Relaxed structures from a DFT study of Al(C2H5)2F adsorbed on Al-terminated Al3Ta(110)

They can include metastable forms and reference structures, such as a clean host or a free molecule. Learned potentials proposed many of the starting structures, and made any amorphous part.

A slab (Al67C4FH10Ta18), relaxed in rev-vdW-DF2 with the first 48 atoms held:
100
Lattice="10.8783 0 0 -2.7196 12.8247 0 0 0 27.5" pbc="T T F"
Al 1.36 2.138 6
Al 4.079 2.138 6
Al 6.799 2.138 6
Al 9.518 2.138 6
Al -1.36 6.412 6
Al 1.36 6.412 6
Al 4.079 6.412 6
Al 6.799 6.412 6
Al -1.36 10.687 6
Al 1.36 10.687 6
Al 4.079 10.687 6
Al 6.799 10.687 6
Al 0 0 7.36
Ta 2.72 0 7.36
Al 5.439 0 7.36
Ta 8.159 0 7.36
Ta 0 4.275 7.36
Al 2.72 4.275 7.36
Ta 5.439 4.275 7.36
Al 8.159 4.275 7.36
Al 0 8.55 7.36
Ta 2.72 8.55 7.36
Al 5.439 8.55 7.36
Ta 8.159 8.55 7.36
Al 1.36 2.138 8.72
Al 4.079 2.138 8.72
Al 6.799 2.138 8.72
Al 9.518 2.138 8.72
Al -1.36 6.412 8.72
Al 1.36 6.412 8.72
Al 4.079 6.412 8.72
Al 6.799 6.412 8.72
Al -1.36 10.687 8.72
Al 1.36 10.687 8.72
Al 4.079 10.687 8.72
Al 6.799 10.687 8.72
Ta 0 0 10.079
Al 2.72 0 10.079
Ta 5.439 0 10.079
Al 8.159 0 10.079
Al 0 4.275 10.079
Ta 2.72 4.275 10.079
Al 5.439 4.275 10.079
Ta 8.159 4.275 10.079
Ta 0 8.55 10.079
Al 2.72 8.55 10.079
Ta 5.439 8.55 10.079
Al 8.159 8.55 10.079
Al 1.361 2.135 11.384
Al 6.794 2.144 11.389
Al 9.515 2.142 11.405
Al -1.357 6.417 11.412
Al 1.362 6.417 11.421
Al 4.081 6.407 11.419
Al 6.801 6.409 11.414
Al -1.358 10.688 11.388
Al 1.359 10.69 11.438
Al 4.074 10.684 11.4
Al 6.796 10.683 11.408
Al 4.076 2.135 11.461
Ta 8.151 0 12.772
Ta 0.004 4.278 12.786
Ta 5.449 4.257 12.794
Ta 8.163 8.546 12.788
Ta 2.726 8.568 12.805
Ta -0.026 12.822 12.798
Al 5.428 0.012 12.967
Al 10.848 0 12.957
Al 8.169 4.291 12.99
Al 5.448 8.537 13
Al 0.011 8.572 13.044
Al 2.733 4.249 13.055
Al 1.32 2.143 13.979
Al 9.513 2.139 14.039
Al 6.835 2.152 13.994
Al -1.393 10.691 13.989
Al 4.119 10.682 14.017
Al 6.798 10.688 14.047
Al -1.354 6.417 14.052
Al 1.369 6.418 14.058
Al 4.08 6.41 14.06
Al 6.793 6.398 14.053
Al 1.407 10.697 14.163
Al 4.109 2.124 14.258
Al 2.908 0.067 15.561
F 1.36 11.458 15.898
H 10.578 0.091 16.18
C 4.176 1.836 16.395
H 5.235 2.154 16.394
H 3.431 3.878 16.603
H 4.249 0.931 17.037
C 0.255 0.41 17.079
H 0.262 1.513 17.078
H 2.244 2.65 17.061
C 3.317 2.899 17.097
C -1.05 12.648 17.101
H -1.122 11.546 17.191
H 2.198 0.146 18.018
H 10.536 0.095 17.951
H 3.591 3.026 18.156

A slab (Al67C4FH10Ta18), relaxed in rev-vdW-DF2 with the first 48 atoms held:
100
Lattice="10.8783 0 0 -2.7196 12.8247 0 0 0 27.5" pbc="T T F"
Al 1.36 2.138 6
Al 4.079 2.138 6
Al 6.799 2.138 6
Al 9.518 2.138 6
Al -1.36 6.412 6
Al 1.36 6.412 6
Al 4.079 6.412 6
Al 6.799 6.412 6
Al -1.36 10.687 6
Al 1.36 10.687 6
Al 4.079 10.687 6
Al 6.799 10.687 6
Al 0 0 7.36
Ta 2.72 0 7.36
Al 5.439 0 7.36
Ta 8.159 0 7.36
Ta 0 4.275 7.36
Al 2.72 4.275 7.36
Ta 5.439 4.275 7.36
Al 8.159 4.275 7.36
Al 0 8.55 7.36
Ta 2.72 8.55 7.36
Al 5.439 8.55 7.36
Ta 8.159 8.55 7.36
Al 1.36 2.138 8.72
Al 4.079 2.138 8.72
Al 6.799 2.138 8.72
Al 9.518 2.138 8.72
Al -1.36 6.412 8.72
Al 1.36 6.412 8.72
Al 4.079 6.412 8.72
Al 6.799 6.412 8.72
Al -1.36 10.687 8.72
Al 1.36 10.687 8.72
Al 4.079 10.687 8.72
Al 6.799 10.687 8.72
Ta 0 0 10.079
Al 2.72 0 10.079
Ta 5.439 0 10.079
Al 8.159 0 10.079
Al 0 4.275 10.079
Ta 2.72 4.275 10.079
Al 5.439 4.275 10.079
Ta 8.159 4.275 10.079
Ta 0 8.55 10.079
Al 2.72 8.55 10.079
Ta 5.439 8.55 10.079
Al 8.159 8.55 10.079
Al 1.358 2.143 11.383
Al 4.081 2.141 11.395
Al 6.802 2.132 11.416
Al 9.515 2.132 11.441
Al 1.36 6.418 11.411
Al 4.078 6.417 11.412
Al 6.802 6.409 11.418
Al 9.518 6.41 11.414
Al -1.361 10.685 11.416
Al 1.359 10.683 11.414
Al 4.078 10.69 11.401
Al 6.801 10.691 11.403
Ta 8.16 0.014 12.832
Ta 0.008 4.269 12.779
Ta 5.433 4.265 12.786
Ta 8.159 8.545 12.794
Ta 2.72 8.55 12.789
Ta -0.002 12.823 12.774
Al 0.009 0.023 12.992
Al 5.428 0.014 12.978
Al 8.16 4.228 13.036
Al 2.72 4.301 12.98
Al 0 8.549 13.011
Al 5.439 8.539 13.02
Al 1.392 2.159 13.986
Al 4.032 2.154 14.009
Al 1.356 6.406 14.049
Al 4.066 10.684 14.018
Al 6.813 10.678 14.021
Al 6.701 2.165 14.108
Al 4.082 6.407 14.053
Al 6.798 6.399 14.054
Al 9.518 6.399 14.051
Al -1.355 10.691 14.054
Al 1.355 10.691 14.053
Al 9.597 2.168 14.185
Al 8.241 0.442 15.623
F 6.817 1.643 15.899
H 9.751 3.118 16.275
H 0.921 1.684 16.434
C 9.627 2.021 16.384
H 4.585 11.35 16.924
C 0.015 1.423 17.011
H -0.015 0.323 17.051
H 8.804 1.99 17.124
H 6.326 11.332 17.121
C 5.45 12.008 17.151
H 0.181 1.793 18.036
H 7.131 0.458 18.601
C 5.282 12.609 18.553
H 8.885 0.369 18.853
H 5.136 11.833 19.322

A slab (Al67C4FH10Ta18), relaxed in rev-vdW-DF2 with the first 48 atoms held:
100
Lattice="10.8783 0 0 -2.7196 12.8247 0 0 0 27.5" pbc="T T F"
Al 1.36 2.138 6
Al 4.079 2.138 6
Al 6.799 2.138 6
Al 9.518 2.138 6
Al -1.36 6.412 6
Al 1.36 6.412 6
Al 4.079 6.412 6
Al 6.799 6.412 6
Al -1.36 10.687 6
Al 1.36 10.687 6
Al 4.079 10.687 6
Al 6.799 10.687 6
Al 0 0 7.36
Ta 2.72 0 7.36
Al 5.439 0 7.36
Ta 8.159 0 7.36
Ta 0 4.275 7.36
Al 2.72 4.275 7.36
Ta 5.439 4.275 7.36
Al 8.159 4.275 7.36
Al 0 8.55 7.36
Ta 2.72 8.55 7.36
Al 5.439 8.55 7.36
Ta 8.159 8.55 7.36
Al 1.36 2.138 8.72
Al 4.079 2.138 8.72
Al 6.799 2.138 8.72
Al 9.518 2.138 8.72
Al -1.36 6.412 8.72
Al 1.36 6.412 8.72
Al 4.079 6.412 8.72
Al 6.799 6.412 8.72
Al -1.36 10.687 8.72
Al 1.36 10.687 8.72
Al 4.079 10.687 8.72
Al 6.799 10.687 8.72
Ta 0 0 10.079
Al 2.72 0 10.079
Ta 5.439 0 10.079
Al 8.159 0 10.079
Al 0 4.275 10.079
Ta 2.72 4.275 10.079
Al 5.439 4.275 10.079
Ta 8.159 4.275 10.079
Ta 0 8.55 10.079
Al 2.72 8.55 10.079
Ta 5.439 8.55 10.079
Al 8.159 8.55 10.079
Al 1.362 2.139 11.415
Al 4.078 2.142 11.418
Al 6.799 2.133 11.412
Al 9.518 2.131 11.411
Al -1.359 6.408 11.393
Al 1.363 6.419 11.416
Al 4.077 6.419 11.441
Al 6.796 6.406 11.386
Al -1.359 10.691 11.416
Al 1.358 10.684 11.401
Al 4.082 10.684 11.398
Al 6.798 10.69 11.415
Ta 2.719 0.005 12.794
Ta -0.007 4.282 12.785
Ta 5.446 4.284 12.778
Ta 2.72 8.539 12.841
Ta 8.159 8.552 12.774
Ta 5.441 12.823 12.786
Al 0 0.002 13.009
Al 5.439 0.01 13.018
Al 8.157 4.248 12.98
Al 2.723 4.322 13.035
Al -0.013 8.535 12.976
Al 5.449 8.524 12.996
Al 6.831 6.393 13.99
Al 9.47 6.394 14.008
Al 1.342 10.69 14.015
Al 4.098 10.699 14.014
Al 1.359 2.15 14.051
Al 6.794 2.144 14.052
Al 9.518 2.141 14.05
Al 4.081 2.152 14.055
Al 1.26 6.381 14.106
Al -1.367 10.685 14.055
Al 6.803 10.686 14.052
Al 4.155 6.385 14.191
Al 2.787 8.11 15.635
F 1.369 6.898 15.895
H 4.33 5.406 16.252
C 4.178 6.497 16.384
H 6.338 6.902 16.456
H 3.257 11.244 16.47
C 5.423 7.107 17.042
H 3.34 6.498 17.106
H 5.357 8.202 17.131
C 2.663 9.273 17.241
H 1.584 9.515 17.311
H 4.564 10.38 17.303
C 3.477 10.566 17.318
H 5.597 6.698 18.05
H 2.876 8.643 18.124
H 3.26 11.149 18.229

A slab (Al67C4FH10Ta18), relaxed in rev-vdW-DF2 with the first 48 atoms held:
100
Lattice="10.8783 0 0 -2.7196 12.8247 0 0 0 27.5" pbc="T T F"
Al 1.36 2.138 6
Al 4.079 2.138 6
Al 6.799 2.138 6
Al 9.518 2.138 6
Al -1.36 6.412 6
Al 1.36 6.412 6
Al 4.079 6.412 6
Al 6.799 6.412 6
Al -1.36 10.687 6
Al 1.36 10.687 6
Al 4.079 10.687 6
Al 6.799 10.687 6
Al 0 0 7.36
Ta 2.72 0 7.36
Al 5.439 0 7.36
Ta 8.159 0 7.36
Ta 0 4.275 7.36
Al 2.72 4.275 7.36
Ta 5.439 4.275 7.36
Al 8.159 4.275 7.36
Al 0 8.55 7.36
Ta 2.72 8.55 7.36
Al 5.439 8.55 7.36
Ta 8.159 8.55 7.36
Al 1.36 2.138 8.72
Al 4.079 2.138 8.72
Al 6.799 2.138 8.72
Al 9.518 2.138 8.72
Al -1.36 6.412 8.72
Al 1.36 6.412 8.72
Al 4.079 6.412 8.72
Al 6.799 6.412 8.72
Al -1.36 10.687 8.72
Al 1.36 10.687 8.72
Al 4.079 10.687 8.72
Al 6.799 10.687 8.72
Ta 0 0 10.079
Al 2.72 0 10.079
Ta 5.439 0 10.079
Al 8.159 0 10.079
Al 0 4.275 10.079
Ta 2.72 4.275 10.079
Al 5.439 4.275 10.079
Ta 8.159 4.275 10.079
Ta 0 8.55 10.079
Al 2.72 8.55 10.079
Ta 5.439 8.55 10.079
Al 8.159 8.55 10.079
Al 1.359 2.133 11.413
Al 4.078 2.14 11.398
Al 6.8 2.141 11.404
Al 9.517 2.135 11.416
Al -1.361 6.419 11.382
Al 1.362 6.416 11.396
Al 4.082 6.406 11.418
Al 6.796 6.407 11.44
Al -1.359 10.693 11.411
Al 1.359 10.692 11.413
Al 4.082 10.684 11.418
Al 6.798 10.685 11.414
Ta 2.72 0.003 12.787
Ta -0.002 4.274 12.774
Ta 5.441 4.288 12.839
Ta 2.714 8.539 12.788
Ta 8.168 8.545 12.775
Ta 5.439 12.82 12.794
Al 2.707 4.289 12.979
Al 8.168 4.3 12.995
Al 5.44 8.504 13.032
Al 0.002 8.576 12.981
Al -2.72 12.823 13.009
Al 2.719 12.815 13.021
Al 1.354 2.138 14.048
Al 4.065 2.135 14.015
Al 6.815 2.128 14.021
Al -1.325 6.434 13.985
Al 1.314 6.428 14.011
Al -1.362 10.683 14.047
Al 9.524 2.141 14.054
Al 3.982 6.433 14.114
Al 1.362 10.684 14.054
Al 4.079 10.674 14.055
Al 6.8 10.673 14.05
Al 6.88 6.459 14.181
Al 5.556 4.723 15.626
F 4.104 5.885 15.904
H 6.987 7.48 16.236
C 6.906 6.382 16.369
H 4.332 1.891 16.527
H 9.091 6.18 16.467
H 8.229 4.753 17.048
C 8.191 5.852 17.019
H 6.076 6.327 17.098
H 6.541 2.939 17.215
C 5.613 3.541 17.22
C 4.4 2.615 17.364
H 3.451 3.174 17.381
H 5.687 4.193 18.11
H 8.31 6.22 18.051
H 4.442 2.002 18.28

A slab (Al67C4FH10Ta18), relaxed in rev-vdW-DF2 with the first 48 atoms held:
100
Lattice="10.8783 0 0 -2.7196 12.8247 0 0 0 27.5" pbc="T T F"
Al 1.36 2.138 6
Al 4.079 2.138 6
Al 6.799 2.138 6
Al 9.518 2.138 6
Al -1.36 6.412 6
Al 1.36 6.412 6
Al 4.079 6.412 6
Al 6.799 6.412 6
Al -1.36 10.687 6
Al 1.36 10.687 6
Al 4.079 10.687 6
Al 6.799 10.687 6
Al 0 0 7.36
Ta 2.72 0 7.36
Al 5.439 0 7.36
Ta 8.159 0 7.36
Ta 0 4.275 7.36
Al 2.72 4.275 7.36
Ta 5.439 4.275 7.36
Al 8.159 4.275 7.36
Al 0 8.55 7.36
Ta 2.72 8.55 7.36
Al 5.439 8.55 7.36
Ta 8.159 8.55 7.36
Al 1.36 2.138 8.72
Al 4.079 2.138 8.72
Al 6.799 2.138 8.72
Al 9.518 2.138 8.72
Al -1.36 6.412 8.72
Al 1.36 6.412 8.72
Al 4.079 6.412 8.72
Al 6.799 6.412 8.72
Al -1.36 10.687 8.72
Al 1.36 10.687 8.72
Al 4.079 10.687 8.72
Al 6.799 10.687 8.72
Ta 0 0 10.079
Al 2.72 0 10.079
Ta 5.439 0 10.079
Al 8.159 0 10.079
Al 0 4.275 10.079
Ta 2.72 4.275 10.079
Al 5.439 4.275 10.079
Ta 8.159 4.275 10.079
Ta 0 8.55 10.079
Al 2.72 8.55 10.079
Ta 5.439 8.55 10.079
Al 8.159 8.55 10.079
Al 1.361 2.136 11.384
Al 6.794 2.143 11.389
Al 9.515 2.141 11.411
Al -1.357 6.417 11.412
Al 1.362 6.417 11.421
Al 4.081 6.407 11.419
Al 6.801 6.409 11.415
Al -1.359 10.688 11.383
Al 1.36 10.689 11.439
Al 4.074 10.684 11.401
Al 6.796 10.683 11.408
Al 4.076 2.135 11.459
Ta 8.151 -0.001 12.776
Ta 0.004 4.281 12.786
Ta 5.449 4.256 12.795
Ta 8.162 8.548 12.786
Ta 2.725 8.568 12.806
Ta -0.024 12.822 12.788
Al 5.429 0.011 12.966
Al 10.85 0.002 12.962
Al 8.169 4.29 12.993
Al 5.446 8.538 13
Al 0.01 8.573 13.045
Al 2.732 4.249 13.053
Al 1.318 2.143 13.981
Al 9.516 2.137 14.049
Al 6.835 2.153 13.995
Al -1.393 10.692 13.98
Al 4.114 10.682 14.02
Al 6.797 10.687 14.046
Al -1.356 6.42 14.053
Al 1.368 6.418 14.059
Al 4.08 6.41 14.06
Al 6.793 6.399 14.053
Al 4.108 2.121 14.249
Al 1.401 10.704 14.166
Al 2.896 0.09 15.546
F 1.325 11.476 15.907
C 4.172 1.823 16.397
H 5.256 2.039 16.407
H 3.614 3.93 16.541
H 0.542 0.261 16.553
H -1.532 10.601 16.764
H 2.307 2.826 16.989
C -1.203 12.774 16.975
H 4.143 0.94 17.073
C 3.397 2.977 17.051
C -1.324 11.352 17.55
H 1.724 0.659 17.794
H -0.396 11.033 18.047
H 3.653 3.103 18.116
H -2.144 11.268 18.282
